Relaxed structures: Cmc21 WP2(021) on I-42d ZnSiAs2(100)

5 cells of WP2(021) on 2 of ZnSiAs2(100), with [5-12] along [001]; the film is strained by +4.8% and −1.8% in the plane and −0.6% along its normal. The learned potential PET-MAD placed the film on the substrate, for up to three pairs of terminations. DFT then relaxed up to 6 Å on each side of the interface, with the rest of the substrate held and the rest of the film rigid, and the same atoms of each slab alone.

The interface (64 As, 80 P, 32 Si, 40 W and 32 Zn atoms), relaxed in r2SCAN+rVV10:
248
Lattice="0 10.9018 0 -11.1835 0 0 0 0 50.4" pbc="T T F"
As -10.096 0.588 6.691
As -4.504 0.588 6.691
As -6.362 9.709 6.845
As -0.771 9.709 6.845
Si -8.329 10.704 8.169
Si -2.737 10.704 8.169
Zn -10.824 2.205 8.349
Zn -5.232 2.205 8.349
Si -10.786 8.126 8.322
Si -5.194 8.126 8.322
Zn -9.072 6.354 8.482
Zn -3.48 6.354 8.482
As -7.163 1.402 9.505
As -1.571 1.402 9.505
As -9.79 4.137 9.518
As -4.199 4.137 9.518
As -6.874 6.88 9.491
As -1.282 6.88 9.491
As -9.643 9.562 9.762
As -4.051 9.562 9.762
Si -8.411 2.779 10.942
Si -2.819 2.779 10.942
Si -5.64 5.436 10.916
Si -0.049 5.436 10.916
Zn -5.65 0.068 10.956
Zn -0.058 0.068 10.956
Zn -8.3 8.112 11.051
Zn -2.709 8.112 11.051
As -6.99 4.088 12.289
As -1.398 4.088 12.289
As -9.715 1.363 12.36
As -4.123 1.363 12.36
As -9.856 6.814 12.36
As -4.264 6.814 12.36
As -6.99 9.539 12.43
As -1.398 9.539 12.43
Si -8.388 0 13.757
Si -2.796 0 13.757
Zn -5.592 2.725 13.757
Zn 0 2.725 13.757
Zn -8.388 5.451 13.757
Zn -2.796 5.451 13.757
Si -5.592 8.176 13.757
Si 0 8.176 13.757
As -9.786 9.539 15.085
As -4.194 9.539 15.085
As -7.06 1.363 15.155
As -1.468 1.363 15.155
As -9.786 4.088 15.226
As -4.194 4.088 15.226
As -6.919 6.814 15.155
As -1.327 6.814 15.155
Zn -5.592 0 16.553
Zn 0 0 16.553
Si -8.388 2.725 16.553
Si -2.796 2.725 16.553
Si -5.592 5.451 16.553
Si 0 5.451 16.553
Zn -8.388 8.176 16.553
Zn -2.796 8.176 16.553
As -6.99 4.088 17.881
As -1.398 4.088 17.881
As -9.715 1.363 17.951
As -4.123 1.363 17.951
As -9.856 6.814 17.951
As -4.264 6.814 17.951
As -6.99 9.539 18.022
As -1.398 9.539 18.022
Si -8.388 0 19.349
Si -2.796 0 19.349
Zn -5.592 2.725 19.349
Zn 0 2.725 19.349
Zn -8.388 5.451 19.349
Zn -2.796 5.451 19.349
Si -5.592 8.176 19.349
Si 0 8.176 19.349
As -7.06 1.363 20.747
As -1.468 1.363 20.747
As -6.919 6.814 20.747
As -1.327 6.814 20.747
As -9.786 9.539 20.677
As -4.194 9.539 20.677
As -9.786 4.088 20.818
As -4.194 4.088 20.818
Zn -5.592 0 22.145
Zn 0 0 22.145
Si -8.388 2.725 22.145
Si -2.796 2.725 22.145
Si -5.592 5.451 22.145
Si 0 5.451 22.145
Zn -8.388 8.176 22.145
Zn -2.796 8.176 22.145
As -4.126 1.351 23.544
As -1.338 4.047 23.476
As -6.989 4.073 23.457
As -4.246 6.823 23.542
As -9.739 1.371 23.58
As -9.853 6.802 23.55
As -1.395 9.521 23.588
As -6.979 9.566 23.571
Zn -5.688 2.653 24.937
Zn -8.393 5.404 24.916
Zn -2.661 5.504 24.87
Si -11.164 8.204 24.933
Si -5.548 8.261 24.895
Si -8.391 10.859 24.933
Si -2.788 10.876 24.911
Zn -0.004 2.726 25.102
As -4.132 4.063 26.132
As -6.939 6.911 26.167
As -9.803 9.544 26.3
As -4.112 9.552 26.332
As -1.528 1.193 26.448
As -7.203 1.347 26.402
As -1.284 6.883 26.352
As -9.642 4.058 26.543
Si -5.389 5.612 27.347
Si -3.01 2.638 27.622
Zn -5.824 10.704 27.649
Si -11.107 5.535 27.733
Zn -8.315 8.156 27.756
Zn -10.789 0.358 27.869
Si -9.01 2.042 27.87
Zn -2.543 8.256 27.907
As -1.034 3.587 28.444
As -6.836 4.13 28.366
As -4.611 7.286 28.706
As -8.18 5.921 29.428
P -4.085 2.207 29.792
P -11.128 6.622 29.919
P -8.851 8.866 29.93
P -6.529 10.868 29.856
P -8.112 1.613 30.105
P -1.533 8.223 30.111
P -10.453 10.421 30.088
P -2.082 4.514 30.154
P -5.706 3.67 30.262
P -3.703 6.028 30.306
P -9.081 4.626 31.175
P -6.836 6.833 31.154
P -2.337 0.313 31.358
P -4.591 9.031 31.4
W -4.764 0.52 31.535
P -0.13 2.518 31.475
W -9.4 7.166 31.633
W -7.082 9.256 31.602
W -2.567 2.736 31.686
W -0.335 4.967 31.698
W -9.542 0.849 31.999
W -7.219 2.923 32.029
W -0.603 9.546 32.005
W -5.026 5.107 32.099
W -2.824 7.362 32.096
P -7.073 0.596 32.763
P -4.84 2.734 32.818
P -0.374 7.169 32.822
P -9.339 9.336 32.782
P -2.631 4.957 32.879
P -0.227 0.475 33.679
P -9.161 2.658 33.676
P -6.957 4.836 33.659
P -4.714 7.026 33.696
P -2.466 9.231 33.691
P -1.786 1.986 33.899
P -10.728 4.172 33.888
P -8.523 6.366 33.857
P -6.288 8.53 33.856
P -4.048 10.72 33.859
P -7.065 0.568 34.944
P -4.829 2.736 34.982
P -2.597 4.926 35.021
P -0.361 7.113 34.983
P -9.308 9.293 34.954
W -9.579 0.855 35.308
W -7.342 3.035 35.308
W -5.105 5.216 35.308
W -2.868 7.396 35.308
W -0.632 9.576 35.308
W -3.046 1.039 35.777
W -0.809 3.22 35.777
W -9.756 5.4 35.777
W -7.52 7.58 35.777
W -5.283 9.761 35.777
P -0.624 0.841 36.525
P -9.571 3.021 36.525
P -7.334 5.202 36.525
P -5.098 7.382 36.525
P -2.861 9.562 36.525
P -4.961 0.73 37.358
P -2.724 2.911 37.358
P -0.488 5.091 37.358
P -9.434 7.272 37.358
P -7.198 9.452 37.358
P -8.769 0.096 37.555
P -6.532 2.277 37.555
P -4.295 4.457 37.555
P -2.059 6.637 37.555
P -11.005 8.818 37.555
P -0.602 0.826 38.678
P -9.549 3.007 38.678
P -7.313 5.187 38.678
P -5.076 7.367 38.678
P -2.839 9.548 38.678
W -3.12 1.114 39.001
W -0.883 3.294 39.001
W -9.83 5.475 39.001
W -7.593 7.655 39.001
W -5.356 9.835 39.001
W -7.724 1.254 39.458
W -5.488 3.434 39.458
W -3.251 5.614 39.458
W -1.014 7.795 39.458
W -9.961 9.975 39.458
P -5.331 1.085 40.301
P -3.094 3.266 40.301
P -0.857 5.446 40.301
P -9.804 7.626 40.301
P -7.567 9.807 40.301
P -9.674 0.997 40.981
P -7.437 3.177 40.981
P -5.2 5.357 40.981
P -2.964 7.538 40.981
P -0.727 9.718 40.981
P -2.289 0.342 41.201
P -0.052 2.523 41.201
P -8.999 4.703 41.201
P -6.763 6.883 41.201
P -4.526 9.064 41.201
P -5.325 1.075 42.525
P -3.088 3.255 42.525
P -0.851 5.436 42.525
P -9.798 7.616 42.525
P -7.561 9.797 42.525
W -7.892 1.414 42.559
W -5.656 3.595 42.559
W -3.419 5.775 42.559
W -1.182 7.955 42.559
W -10.129 10.136 42.559
W -1.244 1.51 43.003
W -10.191 3.69 43.003
W -7.954 5.87 43.003
W -5.718 8.051 43.003
W -3.481 10.231 43.003
P -10.103 1.4 43.732
P -7.866 3.58 43.732
P -5.629 5.761 43.732
P -3.393 7.941 43.732
P -1.156 10.122 43.732

The strained slab of Cmc21 WP2(021) alone (80 P and 40 W atoms), relaxed in r2SCAN+rVV10:
120
Lattice="0 10.9018 0 -11.1835 0 0 0 0 28" pbc="T T F"
P -4.014 2.017 7.018
P -6.563 0.008 7.162
P -2.028 4.528 7.195
P -11.17 6.826 7.335
P -1.589 8.361 7.335
P -8.949 8.922 7.306
P -10.53 10.498 7.339
P -8.136 1.61 7.374
P -3.686 6.04 7.358
P -5.551 3.475 7.641
P -0.104 2.495 8.648
P -9.022 4.686 8.63
P -6.799 6.841 8.635
P -2.324 0.314 8.704
P -4.572 9.056 8.655
W -4.79 0.54 8.849
W -2.503 2.74 8.855
W -0.294 4.951 8.893
W -9.304 7.123 8.932
W -7.058 9.241 8.886
W -9.466 0.772 9.306
W -7.227 2.958 9.294
W -5 5.127 9.32
W -2.76 7.307 9.306
W -0.545 9.513 9.312
P -7.069 0.582 10.055
P -4.829 2.788 10.101
P -2.56 4.954 10.065
P -0.33 7.125 10.096
P -9.29 9.296 10.09
P -0.206 0.467 10.941
P -9.165 2.634 10.941
P -6.911 4.837 10.931
P -4.65 7.035 10.947
P -2.435 9.195 10.94
P -1.768 1.986 11.13
P -10.721 4.171 11.136
P -8.487 6.349 11.143
P -6.251 8.529 11.133
P -4.008 10.703 11.126
P -7.041 0.56 12.229
P -2.566 4.919 12.234
P -4.805 2.739 12.267
P -0.334 7.1 12.257
P -9.279 9.283 12.252
W -9.552 0.849 12.579
W -7.316 3.029 12.579
W -5.079 5.21 12.579
W -2.842 7.39 12.579
W -0.606 9.57 12.579
W -3.02 1.033 13.048
W -0.783 3.214 13.048
W -9.73 5.394 13.048
W -7.493 7.574 13.048
W -5.257 9.755 13.048
P -0.598 0.835 13.796
P -9.545 3.015 13.796
P -7.308 5.196 13.796
P -5.072 7.376 13.796
P -2.835 9.556 13.796
P -4.935 0.725 14.629
P -2.698 2.905 14.629
P -0.462 5.085 14.629
P -9.408 7.266 14.629
P -7.172 9.446 14.629
P -8.742 0.09 14.826
P -6.506 2.271 14.826
P -4.269 4.451 14.826
P -2.032 6.631 14.826
P -10.979 8.812 14.826
P -0.576 0.82 15.949
P -9.523 3.001 15.949
P -7.286 5.181 15.949
P -5.05 7.361 15.949
P -2.813 9.542 15.949
W -3.093 1.108 16.272
W -0.857 3.288 16.272
W -9.804 5.469 16.272
W -7.567 7.649 16.272
W -5.33 9.83 16.272
W -7.698 1.248 16.729
W -5.462 3.428 16.729
W -3.225 5.608 16.729
W -0.988 7.789 16.729
W -9.935 9.969 16.729
P -5.304 1.079 17.572
P -3.068 3.26 17.572
P -0.831 5.44 17.572
P -9.778 7.62 17.572
P -7.541 9.801 17.572
P -9.648 0.991 18.252
P -7.411 3.171 18.252
P -5.174 5.351 18.252
P -2.938 7.532 18.252
P -0.701 9.712 18.252
P -2.263 0.337 18.471
P -0.026 2.517 18.471
P -8.973 4.697 18.471
P -6.736 6.878 18.471
P -4.5 9.058 18.471
P -5.298 1.069 19.796
W -7.866 1.408 19.83
P -3.062 3.25 19.796
W -5.629 3.589 19.83
P -0.825 5.43 19.796
W -3.393 5.769 19.83
P -9.772 7.61 19.796
W -1.156 7.949 19.83
P -7.535 9.791 19.796
W -10.103 10.13 19.83
W -1.218 1.504 20.273
W -10.165 3.684 20.273
W -7.928 5.865 20.273
W -5.691 8.045 20.273
W -3.455 10.225 20.273
P -10.076 1.394 21.003
P -7.84 3.575 21.003
P -5.603 5.755 21.003
P -3.366 7.935 21.003
P -1.13 10.116 21.003
